Relaxed crystal structures

CsSiI3 (R3m), relaxed in r2SCAN:
{"group": "R3m", "cell": {"a": 8.349, "c": 10.776}, "sites": [["Cs", "3a", 0, 0, 0], ["Si", "3a", 0, 0, 0.4622], ["I", "9b", 0.1605, 0.8395, 0.3412]]}

CsGeCl3 (Pm-3m), relaxed in r2SCAN:
{"group": "Pm-3m", "cell": {"a": 5.28}, "sites": [["Cs", "1a", 0, 0, 0], ["Ge", "1b", 0.5, 0.5, 0.5], ["Cl", "3c", 0, 0.5, 0.5]]}
